Relaxed structures from a DFT study of the Σ37 (610)[001] symmetric tilt grain boundary in fcc Au

They can include metastable forms and reference structures, such as a clean host or a free molecule. Learned potentials proposed many of the starting structures, and made any amorphous part.

One form of the boundary (Au154), relaxed in r2SCAN:
154
Lattice="8.249 0 0 -2.0622 12.5441 0 0 0 26.6785" pbc="T T T"
Au -1.029 10.342 0.113
Au 3.096 10.34 0.082
Au 1.027 8.317 0.431
Au 5.164 8.313 0.431
Au -1.026 6.343 0.722
Au 3.092 6.361 0.756
Au 1.035 4.385 1.033
Au 5.157 4.395 1.015
Au 3.098 2.354 1.345
Au 7.217 2.364 1.351
Au 1.03 0.276 1.676
Au 5.159 0.254 1.719
Au 1.084 10.671 2.08
Au 5.109 10.674 2.075
Au -1.03 8.602 2.488
Au 3.098 8.63 2.535
Au 1.044 6.676 2.883
Au 5.147 6.665 2.875
Au 3.087 4.757 3.144
Au 7.229 4.758 3.13
Au 5.157 2.769 3.329
Au 1.033 2.727 3.355
Au 3.097 0.55 3.631
Au 7.216 0.552 3.638
Au -1.03 10.992 3.905
Au 3.101 10.98 4.161
Au 5.132 8.94 4.554
Au 1.062 8.952 4.56
Au -1.027 7.086 5.055
Au 3.094 7.148 5.245
Au 1.063 5.129 5.303
Au 5.125 5.129 5.293
Au 5.15 0.988 5.444
Au 3.081 3.073 5.381
Au 7.232 3.077 5.372
Au 1.036 0.878 5.489
Au 0.395 10.97 6.248
Au 5.779 10.964 6.241
Au 3.088 11.228 6.936
Au 0.913 7.483 7.129
Au 5.276 7.472 7.129
Au 3.094 0.991 7.34
Au 7.216 0.979 7.322
Au 1.038 3.123 7.372
Au 5.147 3.154 7.371
Au 7.222 5.283 7.368
Au 3.09 5.36 7.47
Au -1.035 9.274 8.098
Au 3.097 8.852 8.196
Au 1.046 11.186 8.895
Au 5.137 11.182 8.893
Au 1.026 0.767 9.197
Au 5.159 0.767 9.212
Au 7.213 2.919 9.374
Au 3.096 2.958 9.391
Au 0.996 4.955 9.502
Au 5.191 4.969 9.507
Au -1.027 6.908 9.679
Au 3.09 6.761 9.938
Au 1.033 8.756 10.195
Au 5.154 8.753 10.196
Au -1.032 10.871 10.745
Au 3.091 10.85 10.798
Au 3.09 0.476 11.136
Au 7.218 0.466 11.154
Au 1.017 2.562 11.42
Au 5.166 2.559 11.418
Au 7.215 4.584 11.644
Au 3.092 4.546 11.712
Au 1.004 6.512 11.955
Au 5.177 6.515 11.965
Au -1.033 8.489 12.261
Au 3.092 8.477 12.309
Au 1.017 10.535 12.705
Au 5.166 10.526 12.699
Au 1.038 0.101 13.09
Au 5.146 0.11 13.096
Au 3.091 2.204 13.421
Au 7.216 2.202 13.452
Au 1.023 4.231 13.77
Au 5.159 4.227 13.77
Au 3.094 6.183 14.096
Au 7.212 6.201 14.061
Au 1.03 8.149 14.354
Au 5.152 8.16 14.372
Au -1.031 10.18 14.69
Au 3.089 10.19 14.684
Au 5.156 12.269 15.015
Au 1.027 12.29 15.058
Au 1.078 1.87 15.414
Au 5.103 1.873 15.419
Au 7.217 3.942 15.828
Au 3.089 3.914 15.874
Au 1.039 5.879 16.214
Au 5.143 5.868 16.222
Au -1.042 7.786 16.469
Au 3.1 7.787 16.484
Au 1.03 9.775 16.668
Au 5.154 9.818 16.694
Au -1.029 11.992 16.978
Au 3.089 11.994 16.97
Au 7.217 1.552 17.244
Au 3.086 1.564 17.5
Au 1.055 3.604 17.893
Au 5.125 3.592 17.899
Au 7.214 5.458 18.395
Au 3.093 5.396 18.584
Au 1.062 7.415 18.632
Au 5.123 7.415 18.642
Au -1.045 9.467 18.711
Au 3.106 9.471 18.72
Au 1.037 11.556 18.783
Au 5.151 11.666 18.828
Au 0.407 1.581 19.58
Au 5.792 1.574 19.588
Au 3.099 1.316 20.275
Au 0.911 5.072 20.469
Au 5.274 5.061 20.468
Au -1.035 7.261 20.708
Au 1.04 9.39 20.711
Au 5.149 9.421 20.711
Au -1.029 11.565 20.661
Au 3.093 11.553 20.679
Au 3.096 7.184 20.809
Au 7.221 3.27 21.438
Au 3.09 3.692 21.535
Au 1.05 1.362 22.232
Au 5.141 1.358 22.234
Au 5.161 11.778 22.536
Au 1.028 11.777 22.552
Au -1.027 9.625 22.713
Au 3.091 9.586 22.73
Au 0.996 7.575 22.846
Au 5.191 7.589 22.841
Au 7.214 5.636 23.019
Au 3.097 5.783 23.277
Au 1.032 3.791 23.535
Au 5.153 3.788 23.534
Au 3.096 1.694 24.137
Au 7.219 1.673 24.084
Au -1.031 12.078 24.493
Au 3.097 12.068 24.475
Au 1.021 9.985 24.758
Au 5.17 9.982 24.76
Au -1.028 7.96 24.984
Au 3.095 7.998 25.051
Au 1.01 6.029 25.305
Au 5.183 6.033 25.294
Au 3.094 4.067 25.648
Au 7.22 4.055 25.6
Au 1.021 2.018 26.038
Au 5.169 2.009 26.044
Au 1.041 12.434 26.436
Au 5.149 12.443 26.429

One form of the boundary (Au146), relaxed in r2SCAN:
146
Lattice="8.249 0 0 2.0622 12.5441 0 0 0 25.3698" pbc="T T T"
Au 6.185 8.745 0.059
Au 2.067 8.765 0.065
Au 4.137 6.611 0.438
Au 8.242 6.602 0.367
Au 6.191 4.493 0.94
Au 2.06 4.494 0.953
Au 8.255 2.507 1.226
Au 4.122 2.646 1.457
Au 2.094 0.709 1.708
Au 6.157 0.723 1.7
Au 2.059 11.241 1.83
Au 6.192 11.204 1.846
Au 4.128 9.021 2.016
Au 8.246 9.035 1.996
Au 2.032 6.899 2.288
Au 6.224 6.888 2.306
Au 8.243 4.593 2.967
Au 4.133 4.982 3.055
Au 8.252 1.145 3.725
Au 4.12 1.079 3.814
Au 4.117 11.403 3.822
Au 8.257 11.442 3.824
Au 2.059 9.246 3.86
Au 6.188 9.235 3.876
Au 2.166 3.281 4.124
Au 6.082 3.263 4.127
Au 8.263 6.932 4.293
Au 2.72 6.667 4.923
Au 5.557 6.668 4.948
Au 4.116 9.138 5.699
Au 8.252 9.262 5.743
Au 2.074 11.359 5.793
Au 6.172 11.368 5.795
Au 2.036 0.882 5.876
Au 6.21 0.884 5.89
Au 8.251 2.895 6.002
Au 4.118 2.858 6.164
Au 2.021 4.726 6.69
Au 6.217 4.705 6.698
Au 8.237 6.74 7.079
Au 4.117 6.736 7.301
Au 2.055 8.838 7.565
Au 6.187 8.846 7.554
Au 4.125 11.012 7.804
Au 8.242 11.062 7.832
Au 4.11 0.511 8.036
Au 8.257 0.507 8.025
Au 2.046 2.428 8.321
Au 6.196 2.416 8.334
Au 8.245 4.403 8.717
Au 4.122 4.368 8.75
Au 2.012 6.474 9.173
Au 6.225 6.476 9.165
Au 4.129 8.594 9.542
Au 8.238 8.584 9.514
Au 2.057 10.64 9.819
Au 6.186 10.642 9.83
Au 2.066 0.097 10.126
Au 6.176 0.11 10.146
Au 8.248 2.086 10.43
Au 4.119 2.071 10.456
Au 2.053 4.103 10.759
Au 6.191 4.109 10.769
Au 4.136 6.204 11.116
Au 8.23 6.209 11.162
Au 2.055 8.298 11.531
Au 6.187 8.29 11.573
Au 4.145 10.302 11.893
Au 8.223 10.301 11.894
Au 2.061 12.28 12.181
Au 6.184 12.232 12.256
Au 2.067 1.706 12.492
Au 6.179 1.709 12.502
Au 4.126 3.799 12.744
Au 8.244 3.779 12.749
Au 2.069 5.942 13.052
Au 6.174 5.933 13.123
Au 4.12 8.051 13.625
Au 8.251 8.051 13.638
Au 2.056 10.037 13.911
Au 6.189 9.898 14.142
Au 4.154 11.821 14.385
Au 8.217 11.835 14.393
Au 4.119 1.34 14.531
Au 8.252 1.303 14.515
Au 2.065 3.509 14.681
Au 6.183 3.523 14.701
Au 8.279 5.645 14.973
Au 4.087 5.656 14.991
Au 6.178 7.562 15.74
Au 2.069 7.951 15.651
Au 2.06 11.399 16.41
Au 2.055 1.102 16.509
Au 6.194 1.141 16.507
Au 8.252 3.298 16.545
Au 6.191 11.465 16.499
Au 4.124 3.309 16.561
Au 4.229 9.281 16.812
Au 8.145 9.264 16.809
Au 2.049 5.612 16.978
Au 4.754 5.876 17.633
Au 7.591 5.877 17.608
Au 2.059 3.282 18.428
Au 6.195 3.407 18.384
Au 4.139 1.176 18.479
Au 8.237 1.186 18.478
Au 4.101 11.66 18.575
Au 8.275 11.662 18.561
Au 2.06 9.649 18.687
Au 6.193 9.686 18.849
Au 4.094 7.839 19.383
Au 8.291 7.818 19.375
Au 2.075 5.804 19.764
Au 6.194 5.808 19.986
Au 4.124 3.698 20.239
Au 8.257 3.706 20.25
Au 2.069 1.482 20.517
Au 6.186 1.533 20.489
Au 2.055 12.037 20.71
Au 6.201 12.033 20.721
Au 4.115 10.129 21.019
Au 8.265 10.117 21.006
Au 2.067 8.141 21.402
Au 6.189 8.176 21.435
Au 4.087 6.068 21.85
Au 8.299 6.07 21.858
Au 6.183 3.95 22.227
Au 2.073 3.96 22.199
Au 4.125 1.902 22.515
Au 8.255 1.904 22.504
Au 4.135 12.434 22.831
Au 8.245 12.447 22.811
Au 2.063 10.458 23.115
Au 6.192 10.473 23.141
Au 8.258 8.441 23.444
Au 4.12 8.435 23.454
Au 2.081 6.335 23.847
Au 6.175 6.34 23.801
Au 8.256 4.246 24.215
Au 4.124 4.255 24.258
Au 2.088 2.243 24.579
Au 6.166 2.242 24.578
Au 4.127 0.312 24.941
Au 8.25 0.264 24.866
Au 4.133 10.835 25.187
Au 8.245 10.838 25.177

One form of the boundary (Au150), relaxed in r2SCAN:
150
Lattice="8.249 0 0 -2.0622 12.5441 0 0 0 26.1254" pbc="T T T"
Au 1.078 7.24 0.027
Au 3.105 5.124 0.381
Au 7.253 5.134 0.413
Au 1.052 3.085 0.754
Au 5.167 3.09 0.764
Au 3.102 1.099 1.069
Au 7.244 1.082 1.068
Au 3.112 11.64 1.343
Au -1.012 11.645 1.369
Au 1.07 9.619 1.632
Au 5.162 9.616 1.636
Au -1.006 7.572 1.961
Au 3.128 7.551 1.99
Au 5.138 5.45 2.349
Au 1.113 5.446 2.393
Au 7.243 3.369 2.819
Au 3.11 3.401 2.875
Au 5.154 1.423 3.153
Au 1.077 1.458 3.194
Au 1.047 11.999 3.408
Au 5.181 12.037 3.442
Au -1.018 9.961 3.65
Au 3.125 9.991 3.653
Au 5.17 7.846 3.944
Au 1.075 7.847 3.964
Au 7.256 5.765 4.215
Au 3.122 5.747 4.462
Au 5.19 3.644 4.866
Au 1.052 3.759 4.923
Au 7.26 1.802 5.386
Au -0.942 12.325 5.449
Au 3.038 12.344 5.454
Au 3.085 1.907 5.618
Au 1.038 10.268 5.717
Au 5.183 10.379 5.698
Au -1.009 8.173 5.839
Au 3.125 8.241 5.836
Au 5.44 5.946 6.316
Au -0.008 5.608 6.755
Au 2.834 5.86 7.298
Au 1.616 3.373 7.73
Au 4.426 3.52 7.665
Au 1.037 8.195 7.668
Au 5.168 8.372 7.707
Au -1.078 10.497 7.727
Au 3.17 10.532 7.715
Au 1.024 12.486 7.673
Au 0.294 0.95 7.774
Au 5.791 1.117 7.755
Au 7.142 3.719 8.518
Au 5.169 5.924 9.116
Au 0.935 5.903 9.314
Au 3.093 8.02 9.53
Au -1.038 8.055 9.541
Au 3.077 1.803 9.747
Au 1.038 10.145 9.706
Au 5.152 10.275 9.754
Au -0.909 12.194 10.03
Au 2.961 12.211 9.993
Au 7.195 1.518 10.248
Au 1.013 3.49 10.612
Au 5.104 3.537 10.564
Au 3.097 5.6 11.092
Au 7.129 5.589 11.132
Au 1.013 7.748 11.5
Au 5.143 7.727 11.466
Au -1.052 9.814 11.787
Au 3.094 9.81 11.756
Au 1.029 11.81 12.08
Au 5.13 11.842 12.06
Au 1.034 1.249 12.343
Au 5.109 1.269 12.315
Au 3.073 3.22 12.596
Au 7.188 3.227 12.678
Au 1.007 5.302 13.039
Au 5.109 5.304 13.09
Au 3.081 7.42 13.443
Au -1.066 7.41 13.476
Au 1.02 9.454 13.827
Au 5.134 9.459 13.817
Au 3.084 11.445 14.132
Au -1.057 11.462 14.13
Au 3.074 0.905 14.405
Au 7.198 0.899 14.432
Au 1.025 2.928 14.698
Au 5.116 2.925 14.695
Au 7.192 4.973 15.023
Au 3.058 4.993 15.053
Au 1.049 7.094 15.411
Au 5.074 7.098 15.456
Au 3.077 9.143 15.938
Au -1.056 9.175 15.882
Au 1.032 11.121 16.215
Au 5.11 11.086 16.257
Au 1.005 0.508 16.504
Au 5.14 0.545 16.471
Au 3.062 2.553 16.716
Au 7.205 2.583 16.712
Au 1.016 4.699 17.007
Au 5.112 4.697 17.026
Au -1.07 6.779 17.277
Au 3.065 6.797 17.525
Au 0.996 8.9 17.929
Au 5.135 8.785 17.986
Au -1.073 10.743 18.449
Au 3.148 0.2 18.517
Au 7.128 0.22 18.512
Au 3.102 10.637 18.681
Au 1.004 2.165 18.761
Au 5.149 2.276 18.78
Au 3.061 4.303 18.898
Au 7.196 4.372 18.902
Au 0.746 6.598 19.378
Au 6.195 6.936 19.818
Au 3.353 6.684 20.361
Au 5.163 0.058 20.736
Au 5.15 4.349 20.73
Au 1.761 9.025 20.727
Au 3.017 2.013 20.777
Au 7.265 2.047 20.79
Au 1.019 4.172 20.77
Au 4.571 9.171 20.793
Au 0.396 11.427 20.818
Au 5.893 11.595 20.837
Au -0.955 8.825 21.58
Au 1.018 6.62 22.178
Au 5.252 6.641 22.377
Au 3.093 4.524 22.593
Au 7.225 4.489 22.604
Au 1.035 2.269 22.816
Au 5.149 2.399 22.769
Au 3.11 10.741 22.81
Au 3.226 0.333 23.056
Au 7.095 0.35 23.093
Au -1.009 11.026 23.311
Au 1.083 9.007 23.627
Au 5.174 9.054 23.675
Au 3.09 6.945 24.155
Au -0.942 6.955 24.195
Au 1.044 4.818 24.529
Au 5.174 4.796 24.563
Au 3.093 2.734 24.819
Au 7.238 2.73 24.85
Au 1.057 0.702 25.123
Au 5.157 0.734 25.143
Au 1.078 11.275 25.378
Au 5.153 11.296 25.406
Au -1.001 9.317 25.74
Au 3.114 9.324 25.659
Au 5.179 7.242 26.101

One form of the boundary (Au76), relaxed in r2SCAN:
76
Lattice="4.1245 0 0 2.0622 12.5441 0 0 0 26.3387" pbc="T T T"
Au 5.156 10.201 0.169
Au 3.093 8.177 0.458
Au 1.031 6.225 0.755
Au 3.093 4.257 1.073
Au 1.031 2.213 1.416
Au 3.093 0.109 1.781
Au 3.093 10.53 2.172
Au 5.156 8.49 2.548
Au 3.093 6.56 2.884
Au 1.031 4.643 3.143
Au 3.093 2.576 3.401
Au 1.031 0.416 3.712
Au 5.156 10.801 4.16
Au 3.093 8.792 4.609
Au 5.156 7.039 5.232
Au 1.031 2.972 5.347
Au 3.093 5.068 5.273
Au 3.093 0.682 5.573
Au 3.093 11.045 6.101
Au 1.031 1.026 7.344
Au 3.093 3.115 7.343
Au 1.031 5.216 7.342
Au 3.093 7.591 7.276
Au 5.156 9.552 7.643
Au 3.093 11.248 8.8
Au 3.093 0.807 9.177
Au 1.031 3.029 9.343
Au 3.093 5.137 9.397
Au 5.156 7.113 9.409
Au 3.093 8.863 10.063
Au 5.156 10.942 10.683
Au 1.031 0.569 11.083
Au 3.093 2.705 11.329
Au 1.031 4.759 11.515
Au 3.093 6.661 11.797
Au 5.156 8.585 12.153
Au 3.093 10.643 12.608
Au 3.093 0.245 13.015
Au 1.031 2.343 13.338
Au 3.093 4.367 13.627
Au 5.156 6.319 13.924
Au 3.093 8.287 14.242
Au 5.156 10.331 14.585
Au 3.093 12.435 14.951
Au 3.093 2.014 15.341
Au 1.031 4.054 15.718
Au 3.093 5.984 16.053
Au 5.156 7.902 16.312
Au 3.093 9.968 16.57
Au 5.156 12.129 16.881
Au 1.031 1.743 17.33
Au 3.093 3.752 17.778
Au 1.031 5.505 18.401
Au 3.093 7.476 18.443
Au 5.156 9.572 18.516
Au 3.093 11.862 18.743
Au 3.093 1.499 19.271
Au 3.093 4.953 20.446
Au 5.156 7.328 20.512
Au 3.093 9.429 20.512
Au 5.156 11.518 20.514
Au 1.031 2.992 20.812
Au 3.093 1.296 21.97
Au 3.093 11.737 22.346
Au 5.156 9.515 22.512
Au 1.031 5.431 22.578
Au 3.093 7.407 22.566
Au 3.093 3.681 23.233
Au 1.031 1.602 23.853
Au 5.156 11.976 24.253
Au 3.093 9.839 24.499
Au 5.156 7.786 24.685
Au 3.093 5.883 24.967
Au 1.031 3.959 25.323
Au 3.093 1.902 25.777
Au 3.093 12.299 26.184

One form of the boundary (Au76), relaxed in r2SCAN:
76
Lattice="4.1245 0 0 2.0622 12.5441 0 0 0 26.3496" pbc="T T T"
Au 3.565 10.256 0.098
Au 1.52 8.191 0.469
Au 3.598 6.173 0.773
Au 1.556 4.149 1.104
Au 3.605 2.091 1.481
Au 1.556 0.068 1.807
Au 5.692 10.592 2.115
Au 3.646 8.53 2.488
Au 1.531 6.508 2.844
Au 3.555 4.498 3.126
Au 1.468 2.418 3.484
Au 3.643 0.39 3.899
Au 3.705 10.94 4.146
Au 1.68 8.861 4.468
Au 3.533 6.811 4.969
Au 1.388 4.828 5.176
Au 3.403 2.762 5.432
Au 1.71 0.639 6.065
Au 5.935 11.239 6.243
Au 3.921 9.2 6.409
Au 1.224 6.959 7.212
Au 3.221 5.051 7.317
Au 1.121 3.024 7.378
Au 2.127 9.304 8.384
Au 4.219 11.33 8.427
Au 0.143 0.688 8.506
Au 2.911 2.952 9.357
Au 4.926 4.987 9.504
Au 2.765 6.923 9.674
Au 4.417 9.066 10.334
Au 2.404 11.128 10.576
Au 2.491 0.563 10.777
Au 0.661 2.622 11.299
Au 2.684 4.698 11.61
Au 4.681 6.691 11.85
Au 2.49 8.721 12.279
Au 4.58 10.802 12.632
Au 0.498 0.266 12.908
Au 2.622 2.288 13.273
Au 4.667 4.353 13.644
Au 2.588 6.371 13.948
Au 4.631 8.395 14.278
Au 2.581 10.453 14.655
Au 4.63 12.477 14.982
Au 0.494 1.952 15.29
Au 2.541 4.014 15.663
Au 4.655 6.036 16.019
Au 2.631 8.046 16.301
Au 4.719 10.126 16.659
Au 2.543 12.154 17.074
Au 2.482 1.605 17.321
Au 4.506 3.683 17.643
Au 2.653 5.733 18.144
Au 4.798 7.717 18.35
Au 2.784 9.782 18.607
Au 4.477 11.906 19.24
Au 0.252 1.306 19.418
Au 2.265 3.344 19.584
Au 4.963 5.585 20.386
Au 2.966 7.494 20.492
Au 5.066 9.521 20.553
Au 1.968 1.215 21.602
Au 4.06 3.24 21.559
Au 6.043 11.856 21.68
Au 3.276 9.592 22.531
Au 1.261 7.557 22.678
Au 3.422 5.621 22.848
Au 1.77 3.478 23.509
Au 3.783 1.416 23.751
Au 3.696 11.981 23.952
Au 5.526 9.922 24.474
Au 3.503 7.846 24.785
Au 1.506 5.853 25.024
Au 3.697 3.824 25.453
Au 1.607 1.742 25.807
Au 5.688 12.278 26.083

One form of the boundary (Au78), relaxed in r2SCAN:
78
Lattice="4.1245 0 0 2.0622 12.5441 0 0 0 27.0298" pbc="T T T"
Au 4.806 10.29 0.107
Au 2.699 8.25 0.45
Au 4.759 6.282 0.741
Au 2.702 4.316 1.029
Au 0.685 2.279 1.363
Au 2.782 0.182 1.729
Au 2.707 10.656 2.091
Au 4.706 8.583 2.492
Au 2.706 6.59 2.879
Au 4.808 4.652 3.143
Au 2.802 2.642 3.353
Au 0.771 0.526 3.689
Au 4.692 10.992 4.117
Au 2.537 8.918 4.456
Au 4.841 6.869 5.077
Au 2.857 4.965 5.31
Au 0.864 2.959 5.409
Au 2.942 0.872 5.589
Au 2.372 11.17 6.281
Au 4.374 9.248 6.417
Au 1.039 1.017 7.493
Au 3.106 3.102 7.499
Au 1.055 5.129 7.503
Au 3.131 7.032 7.533
Au 1.792 9.235 8.565
Au 3.792 11.162 8.718
Au 3.256 0.85 9.393
Au 1.216 2.941 9.587
Au 3.348 4.946 9.693
Au 1.359 6.857 9.929
Au 3.638 8.895 10.524
Au 5.61 10.971 10.874
Au 1.297 0.5 11.293
Au 3.392 2.62 11.634
Au 1.384 4.631 11.855
Au 3.483 6.571 12.12
Au 1.474 8.562 12.495
Au 3.476 10.632 12.895
Au 3.406 0.159 13.256
Au 1.38 2.254 13.622
Au 3.488 4.294 13.965
Au 1.428 6.262 14.256
Au 3.485 8.228 14.544
Au 5.501 10.266 14.878
Au 3.404 12.363 15.244
Au 3.479 1.888 15.606
Au 1.481 3.961 16.007
Au 3.481 5.955 16.394
Au 1.379 7.893 16.658
Au 3.385 9.902 16.868
Au 5.416 12.018 17.204
Au 1.495 1.552 17.631
Au 3.649 3.626 17.971
Au 1.345 5.675 18.592
Au 3.33 7.58 18.825
Au 5.323 9.585 18.924
Au 3.244 11.672 19.104
Au 3.814 1.374 19.796
Au 1.813 3.296 19.932
Au 3.056 5.512 21.047
Au 5.132 7.415 21.017
Au 3.081 9.442 21.014
Au 5.148 11.527 21.007
Au 4.395 3.309 22.079
Au 2.395 1.382 22.233
Au 2.93 11.694 22.908
Au 4.971 9.603 23.102
Au 2.839 7.598 23.208
Au 4.828 5.687 23.444
Au 2.549 3.649 24.039
Au 0.577 1.573 24.389
Au 4.89 12.044 24.808
Au 2.794 9.925 25.149
Au 4.802 7.913 25.37
Au 2.703 5.973 25.635
Au 4.713 3.983 26.01
Au 2.711 1.912 26.41
Au 2.781 12.385 26.771

The cleaved cell (Au150), relaxed in r2SCAN:
150
Lattice="8.249 0 0 -2.0622 12.5441 0 0 0 39.1254" pbc="T T F"
Au 4.756 10.925 7.123
Au 2.076 10.797 7.347
Au -0.03 0.789 7.448
Au 5.471 0.831 7.403
Au 2.724 0.697 7.51
Au -0.766 10.724 7.536
Au 1.387 3.193 7.699
Au 4.112 3.224 7.792
Au 1.433 8.083 7.846
Au 6.871 3.263 7.87
Au 2.791 5.683 7.856
Au 4.163 8.191 7.956
Au 0.068 5.641 8.135
Au 5.48 5.707 8.416
Au -1.258 8.095 8.572
Au 5.312 10.108 9.628
Au 0.875 10.034 9.694
Au 3.058 12.038 9.833
Au -0.991 12.258 9.883
Au 7.183 1.584 10.095
Au 3.087 1.729 10.095
Au 0.974 3.738 10.399
Au 5.198 3.669 10.392
Au 3.093 5.658 10.678
Au 7.208 5.774 10.727
Au 5.091 7.637 10.929
Au 1.068 7.625 11.047
Au 3.101 9.671 11.43
Au -1.055 9.638 11.614
Au 5.142 11.807 11.836
Au 1.031 11.808 11.857
Au 1.027 1.343 12.143
Au 5.138 1.301 12.098
Au 3.096 3.346 12.424
Au 7.203 3.332 12.419
Au 5.151 5.379 12.745
Au 1.028 5.364 12.751
Au 3.112 7.387 13.073
Au -1.057 7.357 13.192
Au 1.053 9.43 13.507
Au 5.118 9.418 13.51
Au 3.095 11.442 13.848
Au -1.051 11.469 13.849
Au 3.09 0.931 14.149
Au 7.207 0.928 14.151
Au 5.147 2.984 14.443
Au 1.032 2.987 14.459
Au 3.093 5.036 14.788
Au 7.21 4.998 14.768
Au 1.093 7.106 15.119
Au 5.075 7.104 15.167
Au -1.039 9.172 15.539
Au 3.089 9.139 15.611
Au 1.047 11.121 15.911
Au 5.126 11.093 15.946
Au 1.024 0.528 16.209
Au 5.157 0.56 16.178
Au 3.088 2.577 16.44
Au 7.221 2.592 16.439
Au 1.044 4.737 16.751
Au 5.13 4.737 16.773
Au -1.046 6.811 16.983
Au 3.081 6.826 17.269
Au 1.007 8.897 17.616
Au 5.159 8.812 17.668
Au -1.05 10.757 18.112
Au 3.167 0.204 18.212
Au 7.145 0.214 18.212
Au 3.107 10.635 18.355
Au 1.023 2.167 18.474
Au 5.17 2.273 18.499
Au 3.08 4.309 18.625
Au 7.218 4.379 18.62
Au 0.716 6.628 19.121
Au 6.144 6.928 19.495
Au 3.326 6.674 20.113
Au 5.185 0.033 20.429
Au 5.17 4.341 20.444
Au 1.759 9.028 20.429
Au 3.037 1.995 20.483
Au 7.284 2.033 20.495
Au 1.034 4.174 20.482
Au 4.567 9.163 20.483
Au 0.407 11.428 20.506
Au 5.915 11.566 20.52
Au -0.953 8.794 21.268
Au 1.026 6.603 21.907
Au 5.272 6.626 22.08
Au 3.11 4.495 22.297
Au 7.24 4.46 22.315
Au 1.049 2.243 22.512
Au 5.167 2.371 22.466
Au 3.111 10.716 22.495
Au 3.239 0.311 22.754
Au 7.106 0.314 22.78
Au -0.997 11.002 22.994
Au 1.083 8.987 23.327
Au 5.185 9.038 23.364
Au -0.935 6.917 23.907
Au 3.106 6.909 23.871
Au 1.066 4.793 24.239
Au 5.18 4.776 24.264
Au 3.109 2.711 24.52
Au 7.252 2.697 24.544
Au 1.066 0.671 24.813
Au 5.173 0.703 24.833
Au 1.089 11.243 25.07
Au 5.167 11.263 25.1
Au 3.124 9.291 25.344
Au -0.992 9.278 25.431
Au 5.192 7.206 25.806
Au 1.085 7.208 25.855
Au 3.123 5.101 26.244
Au 7.255 5.099 26.236
Au 1.067 3.059 26.559
Au 5.184 3.074 26.578
Au 3.123 1.057 26.876
Au 7.248 1.057 26.887
Au -0.997 11.604 27.169
Au 3.122 11.6 27.152
Au 1.079 9.578 27.431
Au 5.173 9.567 27.427
Au -1.002 7.481 27.805
Au 3.142 7.484 27.806
Au 1.067 5.436 28.264
Au 5.186 5.444 28.26
Au 3.123 3.399 28.603
Au 7.253 3.402 28.597
Au 1.063 1.409 28.944
Au 5.186 1.414 28.943
Au 1.068 11.916 29.201
Au 5.182 11.914 29.203
Au -0.999 9.897 29.459
Au 3.127 9.901 29.469
Au 1.067 7.872 29.722
Au 5.192 7.872 29.734
Au 3.127 5.567 30.338
Au 7.244 5.581 30.32
Au 1.056 3.621 30.783
Au 5.191 3.62 30.785
Au 3.125 1.654 30.974
Au 7.251 1.652 30.973
Au -0.997 12.198 31.237
Au 3.125 12.203 31.238
Au 1.064 10.2 31.501
Au 5.192 10.201 31.505
Au -0.997 8.222 31.763
Au 3.126 8.212 31.76
Au 1.058 6.298 31.991
Au 5.192 6.296 32.003
